Relaxed structures from a DFT study of the intrinsic stacking fault on (111) in a random zinc-blende Zn0.833Be0.167Se alloy

They can include metastable forms and reference structures, such as a clean host or a free molecule. Learned potentials proposed many of the starting structures, and made any amorphous part.

The alloy (Be12Se72Zn60), relaxed in r2SCAN:
144
Lattice="11.8404 -6.836 0 0 13.6721 0 1.9734 1.1393 19.3587" pbc="T T T"
Be 7.936 -2.289 0.395
Zn 11.758 -2.253 0.362
Zn 1.974 1.146 0.425
Zn 5.999 1.086 0.376
Be 9.844 1.082 0.389
Zn 7.955 4.532 0.389
Zn 11.774 4.519 0.429
Zn 3.972 4.558 0.404
Zn 1.939 7.99 0.418
Zn 5.993 8.029 0.405
Zn 9.807 8.004 0.418
Zn 3.985 11.399 0.365
Se 9.855 1.111 2.65
Se 7.902 -2.446 2.699
Se 11.836 -2.307 2.801
Se 5.952 1.11 2.804
Se 4.011 4.562 2.846
Se 8.035 4.619 2.847
Se 3.935 11.414 2.795
Se 1.978 1.148 2.862
Se 11.694 4.66 2.88
Se 9.726 7.904 2.888
Se 1.991 8.014 2.854
Se 6.052 8.062 2.86
Zn 11.769 -4.605 3.627
Zn 5.962 -1.187 3.638
Zn 9.82 -1.17 3.558
Zn 7.923 2.281 3.609
Zn 11.78 2.305 3.59
Zn 1.986 5.694 3.623
Zn 6.007 5.741 3.634
Be 9.831 5.726 3.627
Be 7.912 9.103 3.581
Zn 3.998 2.259 3.694
Zn 4.002 9.157 3.674
Zn 1.951 12.521 3.669
Se 9.857 5.668 5.903
Se 7.902 9.168 5.867
Se 9.83 -1.135 6.015
Se 11.784 2.255 6.035
Se 11.886 -4.595 6.067
Se 5.805 -1.052 6.113
Se 4.11 2.193 6.149
Se 7.751 2.17 6.066
Se 2.005 5.712 6.065
Se 5.942 5.739 6.072
Se 3.963 9.322 6.128
Se 2.112 12.446 6.117
Zn 11.83 -2.276 6.842
Zn 7.819 -2.248 6.841
Zn 11.853 4.558 6.821
Zn 9.835 7.958 6.797
Zn 5.938 8.061 6.84
Zn 2.05 1.09 6.889
Be 5.941 1.094 6.91
Zn 9.796 1.138 6.908
Zn 3.986 4.529 6.876
Zn 7.896 4.494 6.85
Zn 1.988 8.038 6.864
Be 4 11.469 6.889
Se 6.071 1.078 9.237
Se 4.098 11.514 9.177
Se 11.789 -2.267 9.284
Se 7.765 -2.214 9.297
Se 1.999 1.131 9.326
Se 7.886 4.376 9.307
Se 3.951 4.541 9.309
Se 11.853 4.568 9.266
Se 9.814 7.932 9.257
Se 1.949 8.02 9.308
Se 5.91 7.983 9.288
Se 9.757 1.211 9.358
Be 5.942 -1.085 9.999
Zn 11.81 -4.579 10.08
Zn 9.796 -1.12 10.102
Zn 4.046 2.227 10.079
Be 7.902 2.245 10.078
Zn 9.833 5.628 10.12
Zn 1.958 5.705 10.094
Zn 5.956 5.676 10.092
Zn 3.944 9.216 10.082
Zn 7.876 9.152 10.109
Zn 2.032 12.495 10.099
Zn 11.796 2.306 10.172
Se 5.92 -1.102 12.277
Se 8.026 2.347 12.368
Se 11.835 -4.633 12.52
Se 9.878 -1.161 12.535
Se 3.959 2.278 12.522
Se 1.958 5.712 12.526
Se 5.922 5.746 12.529
Se 7.89 9.122 12.542
Se 3.784 9.231 12.537
Se 11.827 2.392 12.631
Se 9.855 5.523 12.567
Se 1.955 12.372 12.556
Zn 7.882 0.048 13.219
Zn 3.938 -0.046 13.259
Zn 5.991 3.418 13.267
Be 9.88 3.382 13.275
Zn 3.923 6.911 13.318
Be 1.914 10.258 13.32
Zn 5.872 10.314 13.262
Zn 9.895 -3.447 13.404
Zn 11.828 0.038 13.367
Zn 1.945 3.417 13.357
Zn 11.818 6.743 13.364
Zn 7.938 6.824 13.365
Se 9.839 3.34 15.554
Se 1.937 10.236 15.576
Se 3.89 0.028 15.701
Se 7.881 -0.005 15.673
Se 5.922 3.458 15.705
Se 5.946 10.311 15.713
Se 11.825 -0.192 15.806
Se 1.823 3.497 15.816
Se 3.966 6.884 15.758
Se 8.049 6.941 15.805
Se 11.704 6.865 15.814
Se 9.999 -3.508 15.857
Zn 7.98 -2.284 16.544
Zn 5.903 1.153 16.501
Zn 11.787 4.504 16.488
Zn 3.907 4.573 16.526
Zn 7.947 4.586 16.5
Zn 1.92 7.969 16.542
Zn 3.9 11.394 16.497
Be 11.794 -2.32 16.595
Zn 9.882 1.084 16.561
Zn 1.896 1.17 16.557
Zn 5.98 8.019 16.55
Be 9.903 7.993 16.565
Se 9.876 7.944 18.82
Se 11.713 -2.233 18.883
Se 5.936 1.16 18.93
Se 7.932 4.53 18.942
Se 3.935 11.414 18.94
Se 8.047 -2.174 18.99
Se 9.999 1.035 19.038
Se 1.939 1.138 18.995
Se 13.691 1.223 18.993
Se 11.829 4.347 18.951
Se 3.921 4.587 18.963
Se 5.942 8.021 18.992

The alloy (Be12Se72Zn60), relaxed in r2SCAN:
144
Lattice="11.8404 -6.836 0 0 13.6721 0 -1.9734 1.1393 19.3595" pbc="T T T"
Zn 3.97 -2.27 0.396
Be 7.942 -2.296 0.396
Zn 11.759 -2.265 0.37
Zn 1.965 1.144 0.372
Zn 5.997 1.094 0.4
Be 9.853 1.082 0.399
Zn 7.96 4.543 0.393
Zn 11.772 4.515 0.403
Zn 3.972 4.562 0.397
Zn 1.925 7.988 0.416
Zn 5.997 8.027 0.399
Zn 9.815 8.001 0.432
Se 7.925 -2.461 2.693
Se 9.884 1.12 2.664
Se 1.957 1.142 2.798
Se 5.944 1.127 2.832
Se 0.004 4.508 2.812
Se 4.008 4.565 2.838
Se 3.903 11.416 2.833
Se -0.143 11.498 2.848
Se 8.055 4.645 2.851
Se 9.758 7.899 2.91
Se 1.965 8.011 2.85
Se 6.069 8.05 2.852
Zn 5.978 -1.205 3.584
Zn 9.837 -1.17 3.553
Zn 7.946 2.302 3.577
Zn 1.985 5.694 3.625
Zn 6.006 5.73 3.637
Be 9.876 5.719 3.647
Zn 3.999 9.122 3.63
Be 7.933 9.08 3.585
Zn -0.047 9.181 3.643
Zn -0.037 2.219 3.678
Zn 3.936 2.257 3.662
Zn 1.905 12.557 3.686
Se 7.947 -4.572 5.871
Se 10.002 5.631 5.945
Se 5.906 -1.15 6.039
Se 9.891 -1.109 6.006
Se 7.864 2.264 6.024
Se 1.847 -1.041 6.145
Se 0.151 2.197 6.134
Se 3.792 2.165 6.107
Se 1.986 5.733 6.067
Se 5.923 5.661 6.075
Se 3.957 9.149 6.071
Se 0 9.323 6.105
Zn 7.911 -2.301 6.814
Zn 0.017 4.535 6.849
Zn 7.97 4.56 6.824
Zn 9.911 7.93 6.802
Zn 5.964 7.984 6.837
Be 0.022 11.484 6.848
Zn 3.874 -2.222 6.88
Be 1.974 1.101 6.932
Zn 5.871 1.141 6.895
Zn 9.882 1.196 6.866
Zn 3.921 4.486 6.899
Zn 1.945 8.04 6.88
Se 0.132 11.517 9.152
Se 7.849 -2.282 9.259
Se 3.812 -2.198 9.328
Se 2.113 1.082 9.251
Se 9.841 1.173 9.306
Se 3.929 4.378 9.345
Se -0.005 4.54 9.288
Se 7.93 4.56 9.267
Se 5.894 7.944 9.29
Se 1.945 7.979 9.322
Se 9.876 7.96 9.257
Se 5.812 1.216 9.352
Be 1.979 -1.08 10.002
Zn 5.863 -1.116 10.095
Zn 9.847 -1.141 10.089
Zn 0.071 2.224 10.054
Be 3.952 2.242 10.089
Zn 5.902 5.625 10.111
Zn 1.988 5.669 10.112
Zn 9.928 5.671 10.1
Zn 7.888 9.095 10.098
Zn -0.02 9.228 10.084
Zn 3.929 9.154 10.104
Zn 7.853 2.3 10.174
Se 1.964 -1.104 12.28
Se 4.077 2.337 12.377
Se 5.937 -1.164 12.53
Se 9.847 -1.122 12.521
Se 0.002 2.277 12.503
Se 1.966 5.741 12.545
Se 7.896 9.041 12.53
Se 3.942 9.118 12.542
Se -0.169 9.238 12.538
Se 7.879 2.391 12.633
Se 5.907 5.518 12.563
Se 9.848 5.543 12.554
Zn 3.937 0.036 13.218
Zn 2.037 3.408 13.265
Be 5.932 3.378 13.278
Be 9.805 3.426 13.32
Zn -0.031 6.916 13.315
Zn 1.926 10.312 13.263
Zn -0.011 13.632 13.261
Zn 9.843 -3.413 13.36
Zn 7.879 0.039 13.372
Zn 7.866 6.74 13.361
Zn 3.991 6.82 13.365
Zn 5.946 10.224 13.403
Se 5.891 3.337 15.558
Se 9.831 3.402 15.577
Se -0.052 0.031 15.701
Se 3.941 -0.009 15.675
Se 1.977 3.453 15.705
Se 2.003 10.311 15.713
Se 9.72 -3.335 15.814
Se 7.876 -0.192 15.812
Se 0.019 6.889 15.755
Se 4.103 6.939 15.807
Se 7.754 6.861 15.809
Se 6.051 10.166 15.859
Zn 1.965 1.148 16.504
Zn 9.812 1.133 16.543
Zn 7.838 4.502 16.488
Zn -0.036 4.578 16.517
Zn 4.001 4.584 16.503
Zn 9.785 8.005 16.539
Zn -0.043 11.395 16.492
Zn 4.032 -2.284 16.557
Be 7.849 -2.322 16.596
Zn 5.936 1.084 16.576
Zn 2.034 8.02 16.551
Be 5.958 7.994 16.565
Se 5.935 7.95 18.819
Se 7.768 -2.239 18.884
Se 1.997 1.156 18.933
Se 7.877 4.343 18.949
Se 3.989 4.534 18.948
Se -0.011 11.411 18.936
Se 4.091 -2.169 19.005
Se 9.739 1.212 18.993
Se -0.024 4.593 18.951
Se 1.991 8.027 18.994
Se 9.823 7.968 18.972
Se 6.051 1.037 19.057

The alloy (Be12Se72Zn60), relaxed in r2SCAN:
144
Lattice="11.8404 -6.836 0 0 13.6721 0 0 -2.2787 19.359" pbc="T T T"
Zn 9.806 -5.67 0.419
Zn 3.978 -2.283 0.356
Be 7.941 -2.294 0.389
Zn 11.767 -2.252 0.368
Zn 1.967 1.135 0.417
Zn 6.002 1.083 0.411
Be 9.854 1.083 0.396
Zn 7.952 4.538 0.386
Zn 11.774 4.51 0.441
Zn 3.964 4.569 0.402
Zn 1.938 7.986 0.385
Zn 5.989 8.031 0.405
Se 7.911 -2.458 2.685
Se 9.882 1.115 2.659
Se 3.916 -2.281 2.785
Se 5.956 1.105 2.846
Se 0.016 4.543 2.811
Se 3.994 4.593 2.843
Se 8.036 4.637 2.841
Se 1.993 8.013 2.814
Se 9.728 -5.766 2.89
Se 1.961 1.134 2.851
Se 11.7 4.643 2.896
Se 6.041 8.068 2.862
Zn 9.822 -1.176 3.544
Be 7.905 -4.577 3.582
Zn 11.768 -4.592 3.624
Zn 5.954 -1.233 3.602
Zn 3.966 2.283 3.643
Zn 7.952 2.298 3.589
Zn 11.821 2.291 3.632
Zn 6.002 5.747 3.635
Be 9.844 5.727 3.628
Zn 1.953 -1.159 3.687
Zn 1.985 5.734 3.672
Zn 3.977 9.139 3.684
Se 7.87 -4.538 5.872
Se 9.911 5.677 5.901
Se 9.813 -1.149 5.997
Se 7.905 2.243 6.039
Se 5.772 -1.26 6.064
Se 2.126 -1.223 6.141
Se 0.028 2.301 6.063
Se 3.966 2.318 6.082
Se 5.934 5.741 6.074
Se 1.984 5.905 6.128
Se 0.132 9.033 6.091
Se 3.826 9.213 6.142
Zn 9.838 -5.698 6.777
Zn 7.928 4.555 6.839
Zn 5.879 8.058 6.844
Zn 0.046 11.362 6.839
Be 3.958 -2.319 6.92
Zn 7.835 -2.291 6.867
Zn 2.006 1.111 6.872
Zn 5.911 1.059 6.872
Zn 9.912 1.124 6.859
Zn 0.001 4.627 6.854
Zn 3.928 4.625 6.895
Be 2.017 8.055 6.89
Se 9.803 -5.693 9.231
Se 4.091 -2.334 9.243
Se 2.121 8.097 9.179
Se 7.785 -2.211 9.328
Se 11.81 -2.238 9.3
Se 5.907 0.954 9.325
Se 1.971 1.122 9.305
Se 9.894 1.136 9.293
Se 7.866 4.519 9.29
Se 3.925 4.56 9.333
Se 5.799 8.062 9.3
Se 0.012 11.39 9.287
Be 3.968 9.176 10
Zn 11.807 -4.558 10.07
Zn 7.835 -4.532 10.1
Zn 2.056 -1.193 10.067
Be 5.93 -1.179 10.076
Zn 3.972 2.246 10.112
Zn 7.866 2.204 10.122
Zn 5.909 5.746 10.096
Zn 9.852 5.689 10.094
Zn 1.954 5.801 10.092
Zn 0.063 9.09 10.102
Zn 9.818 -1.129 10.178
Se 3.946 9.151 12.277
Se 6.057 -1.08 12.368
Se 7.91 -4.581 12.531
Se 11.817 -4.546 12.509
Se 1.983 -1.142 12.513
Se 3.945 2.32 12.545
Se 9.87 5.626 12.527
Se 5.918 5.703 12.536
Se 1.803 5.813 12.543
Se 9.851 -1.031 12.635
Se 7.882 2.101 12.57
Se 11.824 2.124 12.557
Zn 5.913 -3.377 13.219
Zn 4.019 -0.011 13.268
Be 7.906 -0.04 13.281
Be 11.777 0.006 13.319
Zn 1.94 3.488 13.311
Zn 3.899 6.894 13.257
Zn 1.967 10.211 13.262
Zn 11.819 -6.833 13.362
Zn 9.856 -3.383 13.37
Zn 9.844 3.326 13.364
Zn 5.966 3.405 13.363
Zn 7.921 6.806 13.402
Se 7.865 -0.077 15.562
Se 11.801 -0.015 15.573
Se 5.912 -3.422 15.675
Se 3.951 0.038 15.708
Se 3.974 6.895 15.706
Se 1.922 10.289 15.703
Se 11.694 -6.756 15.819
Se 9.85 -3.611 15.809
Se 9.73 3.448 15.814
Se 1.99 3.464 15.752
Se 6.078 3.52 15.804
Se 8.028 6.748 15.856
Zn 3.937 -2.265 16.511
Zn 11.786 -2.285 16.534
Zn 9.813 1.089 16.493
Zn 1.937 1.156 16.528
Zn 5.973 1.166 16.511
Zn 4.008 4.601 16.534
Zn 1.925 7.979 16.485
Zn 6.008 7.969 16.541
Be 9.825 -5.738 16.597
Zn 7.91 -2.332 16.572
Be 7.929 4.578 16.565
Zn 11.762 4.586 16.557
Se 7.899 4.53 18.818
Se 9.747 -5.652 18.884
Se 3.968 -2.261 18.941
Se 1.955 7.995 18.926
Se 6.073 -5.593 18.986
Se 11.715 -2.2 18.983
Se 9.854 0.928 18.956
Se 5.953 1.108 18.957
Se 1.949 1.163 18.964
Se 11.799 4.545 18.996
Se 3.971 4.605 18.974
Se 8.028 -2.382 19.052

The alloy (Be12Se72Zn60), relaxed in r2SCAN:
144
Lattice="11.8404 -6.836 0 0 13.6721 0 -1.9734 1.1393 19.3593" pbc="T T T"
Zn 3.98 -2.277 0.384
Be 7.934 -2.284 0.4
Zn 11.755 -2.259 0.354
Zn 1.962 1.135 0.411
Zn 6.003 1.092 0.389
Be 9.859 1.089 0.4
Zn 7.955 4.547 0.374
Zn 11.776 4.517 0.435
Zn 3.97 4.552 0.402
Zn 1.932 7.979 0.405
Zn 5.985 8.029 0.415
Zn 9.801 8.01 0.411
Se 7.896 -2.436 2.705
Se 9.895 1.134 2.665
Se 1.947 1.131 2.843
Se 5.964 1.128 2.819
Se -0.017 4.524 2.793
Se 4.001 4.547 2.843
Se 8.039 4.658 2.828
Se 1.972 7.983 2.839
Se 3.921 11.4 2.817
Se 9.717 7.924 2.881
Se 6.033 8.06 2.873
Se -0.144 11.505 2.886
Zn 9.819 -1.156 3.549
Zn 5.951 -1.181 3.624
Zn -0.079 2.235 3.629
Zn 7.955 2.322 3.56
Zn 1.975 5.668 3.623
Zn 5.992 5.732 3.63
Be 9.842 5.757 3.613
Be 7.896 9.107 3.579
Zn -0.015 9.169 3.639
Zn 3.959 2.236 3.656
Zn 3.961 9.125 3.667
Zn 1.944 12.523 3.695
Se 7.852 -4.508 5.851
Se 9.891 5.738 5.875
Se 9.852 -1.086 5.997
Se 7.928 2.305 6
Se 2.109 -1.204 6.149
Se 5.788 -1.052 6.09
Se 3.94 2.079 6.097
Se 0.007 2.253 6.068
Se 1.971 5.645 6.063
Se 5.899 5.677 6.063
Se 0.158 9.234 6.097
Se 3.807 9.193 6.114
Zn 5.879 -3.384 6.807
Zn 9.838 -3.403 6.792
Zn 9.911 3.47 6.798
Zn 0.02 6.892 6.849
Zn 7.91 6.87 6.776
Be 3.917 -0.031 6.906
Zn 7.851 0.027 6.852
Zn 2.018 3.349 6.912
Zn 5.894 3.352 6.863
Zn 3.919 6.865 6.865
Be 2.006 10.328 6.891
Zn 0.053 13.615 6.857
Se 5.945 -3.405 9.248
Se 9.905 -3.441 9.243
Se 3.825 0.072 9.228
Se 9.821 3.412 9.239
Se 7.913 6.802 9.242
Se 1.981 10.429 9.188
Se 7.874 0.01 9.293
Se 5.79 3.303 9.31
Se 0.032 6.865 9.294
Se 3.969 6.863 9.302
Se 0.105 13.583 9.316
Se 2.121 3.338 9.364
Be 1.999 -1.1 10.002
Zn 5.838 -1.104 10.051
Zn 9.875 -1.143 10.082
Zn 0.055 2.237 10.089
Be 3.959 2.237 10.08
Zn 5.922 5.627 10.101
Zn 2.009 5.676 10.111
Zn 9.894 5.667 10.128
Zn 7.913 9.094 10.088
Zn 0.015 9.198 10.079
Zn 3.923 9.185 10.064
Zn 7.853 2.287 10.164
Se 1.997 -1.114 12.291
Se 4.1 2.331 12.377
Se 5.93 -1.158 12.499
Se 9.856 -1.13 12.521
Se -0.007 2.278 12.534
Se 1.97 5.732 12.548
Se 7.892 9.04 12.525
Se 3.932 9.12 12.512
Se -0.156 9.222 12.539
Se 7.892 2.391 12.625
Se 5.919 5.516 12.558
Se 9.843 5.546 12.58
Zn 3.95 0.038 13.241
Zn 2.049 3.397 13.265
Be 5.946 3.377 13.279
Be 9.815 3.42 13.319
Zn 3.997 6.822 13.346
Zn -0.025 6.904 13.33
Zn 1.93 10.305 13.277
Zn 0.005 13.62 13.26
Zn 9.831 -3.414 13.38
Zn 7.879 0.032 13.351
Zn 7.864 6.748 13.379
Zn 5.934 10.231 13.379
Se 5.899 3.341 15.557
Se 9.835 3.399 15.575
Se -0.05 0.027 15.705
Se 3.943 -0.006 15.689
Se 1.979 3.45 15.706
Se 2.002 10.308 15.723
Se 9.714 -3.337 15.829
Se 7.874 -0.193 15.794
Se 0.019 6.881 15.766
Se 4.104 6.941 15.79
Se 7.753 6.866 15.822
Se 6.047 10.169 15.839
Zn 1.962 1.149 16.515
Zn 9.809 1.13 16.534
Zn 7.845 4.504 16.491
Zn -0.035 4.569 16.527
Zn 4.003 4.587 16.494
Zn -0.045 11.393 16.502
Zn 4.035 -2.287 16.554
Be 7.84 -2.317 16.59
Zn 5.943 1.088 16.574
Zn 2.037 8.013 16.55
Be 5.95 8 16.558
Zn 9.79 8.002 16.553
Se 5.92 7.957 18.811
Se 7.758 -2.229 18.877
Se 1.993 1.156 18.945
Se 3.987 4.532 18.938
Se -0.013 11.409 18.946
Se 4.096 -2.174 19.001
Se 9.74 1.216 18.983
Se 7.885 4.35 18.954
Se -0.027 4.58 18.963
Se 1.995 8.015 18.992
Se 9.822 7.968 18.99
Se 6.059 1.042 19.054

The alloy (Be12Se72Zn60), relaxed in r2SCAN:
144
Lattice="11.8404 -6.836 0 0 13.6721 0 0 -2.2787 19.3602" pbc="T T T"
Zn 9.795 -5.661 0.418
Zn 3.974 -2.274 0.376
Be 7.937 -2.287 0.389
Zn 11.757 -2.254 0.351
Zn 1.964 1.134 0.428
Zn 6.002 1.095 0.397
Be 9.86 1.092 0.396
Zn 3.968 4.549 0.404
Zn 7.951 4.544 0.382
Zn 11.776 4.522 0.438
Zn 1.932 7.984 0.398
Zn 5.987 8.03 0.404
Se 7.906 -2.445 2.688
Se 9.9 1.132 2.661
Se 3.917 -2.273 2.807
Se 11.832 -2.309 2.789
Se 5.967 1.126 2.828
Se 4.004 4.534 2.847
Se 8.033 4.648 2.837
Se 1.979 7.988 2.83
Se 9.711 -5.753 2.888
Se 1.953 1.122 2.864
Se 11.701 4.669 2.89
Se 6.041 8.056 2.862
Zn 9.821 -1.16 3.535
Be 7.891 -4.561 3.585
Zn 11.757 -4.599 3.615
Zn 5.961 -1.198 3.589
Zn 7.964 2.31 3.576
Zn 11.829 2.332 3.636
Zn 1.986 5.677 3.616
Zn 5.986 5.733 3.63
Be 9.839 5.745 3.615
Zn 3.976 9.124 3.647
Zn 1.949 -1.16 3.726
Zn 3.964 2.228 3.689
Se 7.835 -4.492 5.867
Se 9.887 5.72 5.874
Se 11.834 -4.576 6.048
Se 5.812 -1.086 6.046
Se 9.846 -1.093 5.98
Se 7.948 2.283 6.02
Se 3.955 2.07 6.136
Se 1.988 5.664 6.054
Se 5.889 5.693 6.063
Se 0.168 9.221 6.093
Se 3.839 9.186 6.09
Se 2.125 -1.233 6.186
Zn 9.829 -3.398 6.801
Zn 0.052 -0.055 6.817
Zn 9.93 3.455 6.829
Zn 0.01 6.876 6.821
Zn 7.911 6.882 6.751
Zn 5.868 -3.377 6.887
Be 3.984 -0.08 6.89
Zn 7.844 -0.007 6.859
Zn 2.003 3.364 6.874
Zn 5.924 3.369 6.852
Zn 3.921 6.887 6.904
Be 2.04 10.264 6.891
Se 4.096 -0.083 9.194
Se 7.913 6.875 9.208
Se 2.09 10.171 9.188
Se 9.833 -3.407 9.256
Se 7.757 -0.108 9.304
Se 0.038 -0.031 9.26
Se 11.786 -0.018 9.259
Se 2.007 3.444 9.311
Se 5.943 3.448 9.293
Se 9.872 3.388 9.279
Se 5.801 -3.335 9.36
Se 3.949 7.02 9.352
Zn 2.057 -1.187 10.03
Be 3.948 9.181 10.047
Zn 11.835 -4.557 10.066
Zn 7.832 -4.525 10.088
Be 5.914 -1.154 10.068
Zn 3.987 2.224 10.07
Zn 7.881 2.207 10.115
Zn 9.866 5.693 10.084
Zn 1.966 5.766 10.125
Zn 5.927 5.763 10.085
Zn 0.05 9.101 10.092
Zn 9.811 -1.139 10.163
Se 3.945 9.162 12.324
Se 6.059 -1.062 12.369
Se 7.9 -4.574 12.527
Se 11.818 -4.543 12.51
Se 1.974 -1.136 12.486
Se 3.942 2.307 12.516
Se 9.859 5.631 12.523
Se 5.913 5.702 12.53
Se 9.854 -1.025 12.625
Se 7.89 2.103 12.567
Se 11.822 2.134 12.556
Se 1.807 5.798 12.572
Zn 5.914 -3.357 13.237
Zn 4.01 -0.015 13.266
Be 7.91 -0.034 13.28
Be 11.779 0.01 13.319
Zn 5.96 3.397 13.347
Zn 1.948 3.469 13.324
Zn 3.9 6.892 13.277
Zn 1.957 10.226 13.274
Zn 11.812 -6.831 13.355
Zn 9.852 -3.381 13.362
Zn 9.844 3.334 13.368
Zn 7.911 6.813 13.4
Se 7.869 -0.076 15.559
Se 11.8 -0.01 15.574
Se 5.914 -3.417 15.689
Se 3.947 0.034 15.704
Se 3.973 6.891 15.725
Se 1.916 10.293 15.713
Se 11.69 -6.755 15.812
Se 9.849 -3.608 15.801
Se 1.993 3.457 15.762
Se 6.073 3.52 15.791
Se 9.727 3.451 15.816
Se 8.021 6.751 15.852
Zn 3.934 -2.265 16.518
Zn 11.786 -2.283 16.528
Zn 1.933 1.148 16.532
Zn 9.812 1.092 16.495
Zn 5.972 1.167 16.495
Zn 1.924 7.981 16.495
Be 9.819 -5.736 16.588
Zn 7.915 -2.327 16.577
Zn 4.007 4.595 16.551
Be 7.923 4.579 16.558
Zn 11.756 4.592 16.562
Zn 6.005 7.972 16.551
Se 7.894 4.534 18.811
Se 9.736 -5.648 18.874
Se 3.965 -2.256 18.948
Se 5.958 1.114 18.939
Se 1.956 7.996 18.939
Se 6.067 -5.588 18.997
Se 11.714 -2.197 18.977
Se 9.856 0.937 18.957
Se 1.945 1.159 18.967
Se 3.967 4.595 18.992
Se 11.793 4.556 18.999
Se 8.031 -2.374 19.056

The alloy (Be12Se72Zn60), relaxed in r2SCAN:
144
Lattice="11.8404 -6.836 0 0 13.6721 0 1.9734 1.1393 19.3592" pbc="T T T"
Be 7.936 -2.288 0.393
Zn 11.752 -2.254 0.356
Zn 1.965 1.137 0.423
Zn 5.998 1.091 0.389
Be 9.859 1.088 0.39
Zn 3.969 4.548 0.409
Zn 7.953 4.544 0.375
Zn 11.775 4.521 0.435
Zn 1.932 7.982 0.404
Zn 5.987 8.026 0.412
Zn 9.797 8.009 0.416
Zn 3.976 11.395 0.382
Se 7.906 -2.443 2.694
Se 9.895 1.127 2.653
Se 11.821 -2.306 2.796
Se 5.962 1.128 2.819
Se 8.037 4.651 2.829
Se 1.978 7.993 2.836
Se 3.923 11.401 2.815
Se 1.96 1.133 2.859
Se 4.003 4.542 2.852
Se 11.7 4.672 2.886
Se 9.712 7.917 2.886
Se 6.039 8.052 2.87
Zn 11.758 -4.602 3.61
Zn 5.966 -1.188 3.598
Zn 9.814 -1.153 3.559
Zn 7.96 2.312 3.552
Zn 11.817 2.331 3.623
Zn 1.977 5.678 3.613
Zn 5.993 5.726 3.638
Be 9.84 5.743 3.617
Be 7.892 9.107 3.582
Zn 3.971 2.237 3.695
Zn 3.976 9.126 3.664
Zn 1.948 12.522 3.709
Se 9.884 5.712 5.882
Se 7.837 9.171 5.858
Se 11.833 -4.589 6.043
Se 9.832 -1.079 6.011
Se 7.941 2.285 5.991
Se 5.823 -1.062 6.057
Se 3.968 2.08 6.144
Se 11.98 2.386 6.075
Se 1.97 5.661 6.05
Se 5.902 5.672 6.074
Se 3.831 9.191 6.11
Se 2.118 12.453 6.165
Zn 9.831 -3.402 6.782
Zn 11.85 0.053 6.845
Zn 9.903 3.446 6.836
Zn 11.886 6.772 6.832
Zn 7.915 6.879 6.766
Be 3.974 -0.075 6.884
Zn 7.84 0.033 6.915
Zn 2 3.355 6.86
Zn 5.947 3.354 6.897
Zn 3.923 6.867 6.87
Be 1.998 10.282 6.85
Zn 5.881 10.309 6.859
Se 1.931 10.23 9.117
Se 9.865 -3.391 9.231
Se 4.066 -0.094 9.185
Se 7.926 6.882 9.228
Se 11.816 0.01 9.291
Se 9.733 3.322 9.288
Se 2.021 3.388 9.295
Se 11.837 6.781 9.282
Se 3.981 6.865 9.309
Se 5.935 10.434 9.318
Se 7.767 0.094 9.378
Se 6.07 3.344 9.354
Be 5.923 -1.081 10.044
Zn 11.834 -4.576 10.071
Zn 9.798 -1.109 10.088
Zn 4.016 2.207 10.075
Be 7.906 2.266 10.109
Zn 11.807 2.305 10.125
Zn 9.837 5.628 10.113
Zn 1.98 5.7 10.093
Zn 5.978 5.689 10.083
Zn 3.933 9.2 10.079
Zn 7.887 9.166 10.098
Zn 2.025 12.484 10.057
Se 5.92 -1.099 12.322
Se 8.051 2.35 12.396
Se 11.832 -4.628 12.515
Se 9.878 -1.158 12.528
Se 3.945 2.271 12.523
Se 1.959 5.709 12.529
Se 5.921 5.739 12.527
Se 7.88 9.116 12.536
Se 3.775 9.223 12.536
Se 1.954 12.377 12.527
Se 11.838 2.401 12.597
Se 9.855 5.523 12.564
Zn 7.89 0.049 13.244
Zn 3.926 -0.048 13.276
Zn 5.989 3.408 13.264
Be 9.897 3.387 13.281
Zn 3.925 6.904 13.323
Be 1.915 10.264 13.306
Zn 5.863 10.305 13.272
Zn 9.885 -3.445 13.396
Zn 11.828 0.048 13.352
Zn 1.939 3.417 13.366
Zn 11.82 6.746 13.354
Zn 7.937 6.819 13.365
Se 9.851 3.342 15.558
Se 1.938 10.242 15.564
Se 3.886 0.03 15.714
Se 7.886 -0.003 15.694
Se 5.922 3.455 15.704
Se 5.945 10.306 15.722
Se 9.995 -3.503 15.849
Se 11.823 -0.186 15.795
Se 1.822 3.5 15.82
Se 3.969 6.881 15.76
Se 8.05 6.939 15.802
Se 11.704 6.868 15.805
Zn 5.903 1.152 16.513
Zn 11.794 4.511 16.49
Zn 3.909 4.571 16.53
Zn 7.95 4.582 16.495
Zn 1.919 7.972 16.526
Zn 3.898 11.392 16.499
Zn 7.978 -2.286 16.553
Be 11.792 -2.315 16.587
Zn 9.89 1.089 16.574
Zn 1.889 1.172 16.56
Zn 5.983 8.013 16.556
Be 9.902 7.997 16.556
Se 9.869 7.953 18.809
Se 11.707 -2.23 18.874
Se 5.935 1.157 18.943
Se 7.931 4.53 18.939
Se 3.931 11.411 18.943
Se 13.768 -5.699 18.997
Se 8.04 -2.175 19
Se 13.688 1.219 18.975
Se 11.831 4.352 18.952
Se 3.917 4.581 18.967
Se 5.94 8.012 18.996
Se 10.003 1.041 19.052
